Relaxed structures: F-43m BAs(110) on Fm-3m TbN(100)

3 cells of BAs(110) on 4 of TbN(100), with [001] along [001]; the film is strained by +2.8% and −3.1% in the plane and −0.2% along its normal. The learned potential PET-MAD placed the film on the substrate, for up to three pairs of terminations. DFT then relaxed up to 6 Å on each side of the interface, with the rest of the substrate held and the rest of the film rigid, and the same atoms of each slab alone.

The interface (42 As, 42 B, 36 N and 36 Tb atoms), relaxed in r2SCAN+rVV10:
156
Lattice="3.4758 3.4758 0 -6.9516 6.9516 0 0 0 57.6" pbc="T T F"
Tb 0 3.474 6.545
Tb -3.476 6.95 6.545
Tb 0 6.95 6.545
Tb -3.476 10.425 6.545
N 1.733 1.734 6.579
N -1.743 5.21 6.579
N 1.733 5.21 6.579
N -1.743 8.686 6.579
Tb -1.734 1.739 8.918
N -0.006 3.474 8.901
N 3.47 3.474 8.901
Tb -5.21 5.214 8.918
Tb -1.734 5.214 8.918
N -3.481 6.95 8.901
N -0.006 6.95 8.901
Tb -5.21 8.69 8.918
Tb 0 0 11.361
N -1.738 1.738 11.361
N 1.738 1.738 11.361
Tb -3.476 3.476 11.361
Tb 0 3.476 11.361
N -5.214 5.214 11.361
N -1.738 5.214 11.361
Tb -3.476 6.952 11.361
N 0 0 13.819
Tb -1.738 1.738 13.819
Tb 1.738 1.738 13.819
N -3.476 3.476 13.819
N 0 3.476 13.819
Tb -5.214 5.214 13.819
Tb -1.738 5.214 13.819
N -3.476 6.952 13.819
Tb 0 0 16.276
N -1.738 1.738 16.276
N 1.738 1.738 16.276
Tb -3.476 3.476 16.276
Tb 0 3.476 16.276
N -5.214 5.214 16.276
N -1.738 5.214 16.276
Tb -3.476 6.952 16.276
N 0 0 18.734
Tb -1.738 1.738 18.734
Tb 1.738 1.738 18.734
N -3.476 3.476 18.734
N 0 3.476 18.734
Tb -5.214 5.214 18.734
Tb -1.738 5.214 18.734
N -3.476 6.952 18.734
Tb 0 0 21.192
N -1.738 1.738 21.192
N 1.738 1.738 21.192
Tb -3.476 3.476 21.192
Tb 0 3.476 21.192
N -5.214 5.214 21.192
N -1.738 5.214 21.192
Tb -3.476 6.952 21.192
Tb -5.205 5.218 23.644
N -3.476 6.944 23.65
Tb -5.213 8.688 23.647
N 0.011 0.013 23.666
Tb -1.732 1.74 23.661
N -3.457 3.483 23.678
N -0.004 3.469 23.687
Tb -1.734 5.211 23.653
N -1.773 8.655 25.947
N 1.703 5.166 25.971
N -1.704 5.262 25.981
Tb -3.459 6.967 26.035
N -5.159 8.712 25.971
Tb 0.012 3.474 26.072
Tb 0.001 6.95 26.094
Tb -3.473 10.415 26.085
As 0.612 1.524 28.902
As -1.729 3.881 28.908
As -3.973 6.226 28.982
B 0.17 3.426 29.37
B -2.074 5.796 29.385
B -4.422 8.123 29.379
B -0.208 0.753 30.726
B -2.496 3.043 30.724
As 1.248 4.498 30.697
B -4.837 5.372 30.716
As -1.026 6.843 30.712
As -3.368 9.172 30.707
As 0.664 1.608 32.392
B 0.385 3.635 32.411
As -1.641 3.916 32.391
B -1.932 5.95 32.398
As -3.963 6.241 32.385
B -4.253 8.27 32.399
B -0.187 0.747 34.077
B -2.504 3.064 34.077
As 1.253 4.503 34.077
B -4.822 5.381 34.077
As -1.065 6.82 34.077
As -3.382 9.138 34.077
As 0.673 1.607 35.763
B 0.392 3.643 35.763
As -1.644 3.924 35.763
B -1.925 5.961 35.763
As -3.961 6.241 35.763
B -4.242 8.278 35.763
B -0.187 0.747 37.449
B -2.504 3.064 37.449
As 1.253 4.503 37.449
B -4.822 5.381 37.449
As -1.065 6.82 37.449
As -3.382 9.138 37.449
As 0.673 1.607 39.135
B 0.392 3.643 39.135
As -1.644 3.924 39.135
B -1.925 5.961 39.135
As -3.961 6.241 39.135
B -4.242 8.278 39.135
B -0.187 0.747 40.821
B -2.504 3.064 40.821
As 1.253 4.503 40.82
B -4.822 5.381 40.821
As -1.065 6.82 40.82
As -3.382 9.138 40.82
As 0.673 1.607 42.506
B 0.392 3.643 42.507
As -1.644 3.924 42.506
B -1.925 5.961 42.507
As -3.961 6.241 42.506
B -4.242 8.278 42.507
B -0.187 0.747 44.193
B -2.504 3.064 44.193
As 1.253 4.503 44.192
B -4.822 5.381 44.193
As -1.065 6.82 44.192
As -3.382 9.138 44.192
As 0.673 1.607 45.878
B 0.392 3.643 45.878
As -1.644 3.924 45.878
B -1.925 5.961 45.878
As -3.961 6.241 45.878
B -4.242 8.278 45.878
B -0.19 0.744 47.547
B -2.508 3.061 47.547
B -4.825 5.378 47.547
As 1.248 4.501 47.561
As -1.069 6.818 47.561
As -3.386 9.135 47.561
As 0.696 1.632 49.244
As -1.621 3.949 49.244
As -3.939 6.266 49.244
B 0.391 3.643 49.254
B -1.926 5.96 49.254
B -4.243 8.277 49.254
B -0.38 0.558 50.526
B -2.697 2.875 50.526
B -5.014 5.192 50.526
As 1.208 4.463 51.06
As -1.109 6.78 51.06
As -3.426 9.097 51.06

The strained slab of F-43m BAs(110) alone (42 As and 42 B atoms), relaxed in r2SCAN+rVV10:
84
Lattice="3.4758 3.4758 0 -6.9516 6.9516 0 0 0 35.84" pbc="T T F"
As 0.645 1.553 6.835
As -1.672 3.87 6.835
As -3.99 6.187 6.835
B 0.211 3.436 7.372
B -2.107 5.753 7.372
B -4.424 8.071 7.372
B -0.169 0.738 8.65
B -2.486 3.056 8.65
As 1.295 4.519 8.652
B -4.803 5.373 8.651
As -1.023 6.836 8.652
As -3.34 9.153 8.652
As 0.692 1.597 10.331
B 0.406 3.628 10.347
As -1.625 3.914 10.331
B -1.911 5.945 10.347
As -3.942 6.232 10.331
B -4.229 8.263 10.347
B -0.165 0.739 12.02
B -2.483 3.056 12.02
As 1.274 4.495 12.02
B -4.8 5.373 12.02
As -1.043 6.812 12.02
As -3.36 9.129 12.02
As 0.695 1.598 13.706
B 0.414 3.635 13.706
As -1.622 3.916 13.706
B -1.903 5.952 13.706
As -3.939 6.233 13.706
B -4.221 8.269 13.706
B -0.165 0.739 15.392
B -2.483 3.056 15.392
As 1.274 4.495 15.392
B -4.8 5.373 15.392
As -1.043 6.812 15.392
As -3.36 9.129 15.392
As 0.695 1.598 17.078
B 0.414 3.635 17.078
As -1.622 3.916 17.078
B -1.903 5.952 17.078
As -3.939 6.233 17.078
B -4.221 8.269 17.078
B -0.165 0.739 18.764
B -2.483 3.056 18.764
As 1.274 4.495 18.764
B -4.8 5.373 18.764
As -1.043 6.812 18.764
As -3.36 9.129 18.764
As 0.695 1.598 20.449
B 0.414 3.635 20.45
As -1.622 3.916 20.449
B -1.903 5.952 20.45
As -3.939 6.233 20.449
B -4.221 8.269 20.45
B -0.165 0.739 22.136
B -2.483 3.056 22.136
As 1.274 4.495 22.135
B -4.8 5.373 22.136
As -1.043 6.812 22.135
As -3.36 9.129 22.135
As 0.695 1.598 23.821
B 0.414 3.635 23.822
As -1.622 3.916 23.821
B -1.903 5.952 23.822
As -3.939 6.233 23.821
B -4.221 8.269 23.822
B -0.169 0.736 25.49
B -2.486 3.053 25.49
As 1.27 4.493 25.504
B -4.803 5.37 25.49
As -1.047 6.81 25.504
As -3.364 9.127 25.504
As 0.717 1.623 27.187
B 0.413 3.634 27.197
As -1.6 3.94 27.187
B -1.904 5.951 27.197
As -3.917 6.257 27.187
B -4.221 8.268 27.197
B -0.358 0.55 28.469
B -2.675 2.867 28.469
B -4.993 5.184 28.469
As 1.23 4.454 29.003
As -1.087 6.771 29.003
As -3.404 9.089 29.003
